Relaxed structures from a DFT study of SiCH3 adsorbed on Ir(111)

They can include metastable forms and reference structures, such as a clean host or a free molecule. Learned potentials proposed many of the starting structures, and made any amorphous part.

A slab (CH3Ir96Si), relaxed in rev-vdW-DF2 with the first 64 atoms held:
101
Lattice="10.9144 0 0 -5.4572 9.4522 0 0 0 27.5" pbc="T T F"
Ir 1.364 0.788 6
Ir 4.093 0.788 6
Ir 6.822 0.788 6
Ir 9.55 0.788 6
Ir 0 3.151 6
Ir 2.729 3.151 6
Ir 5.457 3.151 6
Ir 8.186 3.151 6
Ir -1.364 5.514 6
Ir 1.364 5.514 6
Ir 4.093 5.514 6
Ir 6.822 5.514 6
Ir -2.729 7.877 6
Ir 0 7.877 6
Ir 2.729 7.877 6
Ir 5.457 7.877 6
Ir 0 0 8.228
Ir 2.729 0 8.228
Ir 5.457 0 8.228
Ir 8.186 0 8.228
Ir -1.364 2.363 8.228
Ir 1.364 2.363 8.228
Ir 4.093 2.363 8.228
Ir 6.822 2.363 8.228
Ir -2.729 4.726 8.228
Ir 0 4.726 8.228
Ir 2.729 4.726 8.228
Ir 5.457 4.726 8.228
Ir -4.093 7.089 8.228
Ir -1.364 7.089 8.228
Ir 1.364 7.089 8.228
Ir 4.093 7.089 8.228
Ir 0 1.575 10.456
Ir 2.729 1.575 10.456
Ir 5.457 1.575 10.456
Ir 8.186 1.575 10.456
Ir -1.364 3.938 10.456
Ir 1.364 3.938 10.456
Ir 4.093 3.938 10.456
Ir 6.822 3.938 10.456
Ir -2.729 6.301 10.456
Ir 0 6.301 10.456
Ir 2.729 6.301 10.456
Ir 5.457 6.301 10.456
Ir -4.093 8.665 10.456
Ir -1.364 8.665 10.456
Ir 1.364 8.665 10.456
Ir 4.093 8.665 10.456
Ir 1.364 0.788 12.684
Ir 4.093 0.788 12.684
Ir 6.822 0.788 12.684
Ir 9.55 0.788 12.684
Ir 0 3.151 12.684
Ir 2.729 3.151 12.684
Ir 5.457 3.151 12.684
Ir 8.186 3.151 12.684
Ir -1.364 5.514 12.684
Ir 1.364 5.514 12.684
Ir 4.093 5.514 12.684
Ir 6.822 5.514 12.684
Ir -2.729 7.877 12.684
Ir 0 7.877 12.684
Ir 2.729 7.877 12.684
Ir 5.457 7.877 12.684
Ir 0.009 -0.001 14.896
Ir 2.747 0.006 14.906
Ir 5.456 0.005 14.899
Ir -1.36 2.358 14.908
Ir 1.378 2.366 14.901
Ir 4.097 2.361 14.922
Ir 6.816 2.362 14.899
Ir 0.008 4.721 14.907
Ir 2.733 4.713 14.901
Ir 5.461 4.707 14.906
Ir 8.183 4.72 14.903
Ir -4.091 7.088 14.906
Ir -1.36 7.095 14.903
Ir 1.371 7.088 14.908
Ir 4.098 7.082 14.896
Ir 2.732 9.45 14.897
Ir 0.005 1.562 17.083
Ir 8.209 1.566 17.086
Ir -1.355 3.932 17.085
Ir 1.35 3.947 17.082
Ir 6.858 3.942 17.082
Ir -2.716 6.294 17.083
Ir 0.01 6.296 17.085
Ir 2.743 6.303 17.083
Ir 5.472 6.302 17.085
Ir -1.349 8.631 17.082
Ir 1.384 8.649 17.086
Ir -4.086 8.651 17.085
Ir 4.109 8.655 17.078
Ir 2.67 1.533 17.156
Ir 5.549 1.523 17.16
Ir 4.1 4.01 17.156
Si 4.115 2.35 18.814
C 4.112 2.352 20.678
H 4.119 1.316 21.047
H 3.211 2.863 21.046
H 5.005 2.876 21.048

A slab (CH3Ir96Si), relaxed in rev-vdW-DF2 with the first 64 atoms held:
101
Lattice="10.9144 0 0 -5.4572 9.4522 0 0 0 27.5" pbc="T T F"
Ir 1.364 0.788 6
Ir 4.093 0.788 6
Ir 6.822 0.788 6
Ir 9.55 0.788 6
Ir 0 3.151 6
Ir 2.729 3.151 6
Ir 5.457 3.151 6
Ir 8.186 3.151 6
Ir -1.364 5.514 6
Ir 1.364 5.514 6
Ir 4.093 5.514 6
Ir 6.822 5.514 6
Ir -2.729 7.877 6
Ir 0 7.877 6
Ir 2.729 7.877 6
Ir 5.457 7.877 6
Ir 0 0 8.228
Ir 2.729 0 8.228
Ir 5.457 0 8.228
Ir 8.186 0 8.228
Ir -1.364 2.363 8.228
Ir 1.364 2.363 8.228
Ir 4.093 2.363 8.228
Ir 6.822 2.363 8.228
Ir -2.729 4.726 8.228
Ir 0 4.726 8.228
Ir 2.729 4.726 8.228
Ir 5.457 4.726 8.228
Ir -4.093 7.089 8.228
Ir -1.364 7.089 8.228
Ir 1.364 7.089 8.228
Ir 4.093 7.089 8.228
Ir 0 1.575 10.456
Ir 2.729 1.575 10.456
Ir 5.457 1.575 10.456
Ir 8.186 1.575 10.456
Ir -1.364 3.938 10.456
Ir 1.364 3.938 10.456
Ir 4.093 3.938 10.456
Ir 6.822 3.938 10.456
Ir -2.729 6.301 10.456
Ir 0 6.301 10.456
Ir 2.729 6.301 10.456
Ir 5.457 6.301 10.456
Ir -4.093 8.665 10.456
Ir -1.364 8.665 10.456
Ir 1.364 8.665 10.456
Ir 4.093 8.665 10.456
Ir 1.364 0.788 12.684
Ir 4.093 0.788 12.684
Ir 6.822 0.788 12.684
Ir 9.55 0.788 12.684
Ir 0 3.151 12.684
Ir 2.729 3.151 12.684
Ir 5.457 3.151 12.684
Ir 8.186 3.151 12.684
Ir -1.364 5.514 12.684
Ir 1.364 5.514 12.684
Ir 4.093 5.514 12.684
Ir 6.822 5.514 12.684
Ir -2.729 7.877 12.684
Ir 0 7.877 12.684
Ir 2.729 7.877 12.684
Ir 5.457 7.877 12.684
Ir 0.011 0.004 14.905
Ir 5.457 0.003 14.904
Ir -1.351 2.362 14.904
Ir 1.381 2.367 14.921
Ir 4.088 2.366 14.919
Ir 6.819 2.362 14.904
Ir -2.725 4.723 14.907
Ir -0.003 4.728 14.883
Ir 2.733 4.709 14.921
Ir 5.464 4.723 14.88
Ir -4.09 7.087 14.907
Ir -1.36 7.088 14.907
Ir 1.371 7.078 14.904
Ir 4.095 7.077 14.905
Ir -2.723 9.447 14.881
Ir 2.733 9.449 14.895
Ir -0.017 1.554 17.092
Ir 5.498 1.552 17.096
Ir 8.2 1.568 17.08
Ir -1.355 3.933 17.079
Ir 6.835 3.935 17.079
Ir -2.721 6.297 17.085
Ir 0.009 6.296 17.079
Ir 2.739 6.327 17.092
Ir 5.471 6.292 17.079
Ir -4.077 8.657 17.08
Ir -1.354 8.655 17.079
Ir 1.378 8.656 17.08
Ir 4.108 8.656 17.082
Ir 2.745 1.518 17.165
Ir 1.328 3.959 17.171
Ir 4.151 3.953 17.164
Si 2.738 3.146 18.859
C 2.742 3.147 20.723
H 1.838 2.643 21.093
H 3.632 2.616 21.09
H 2.759 4.183 21.09
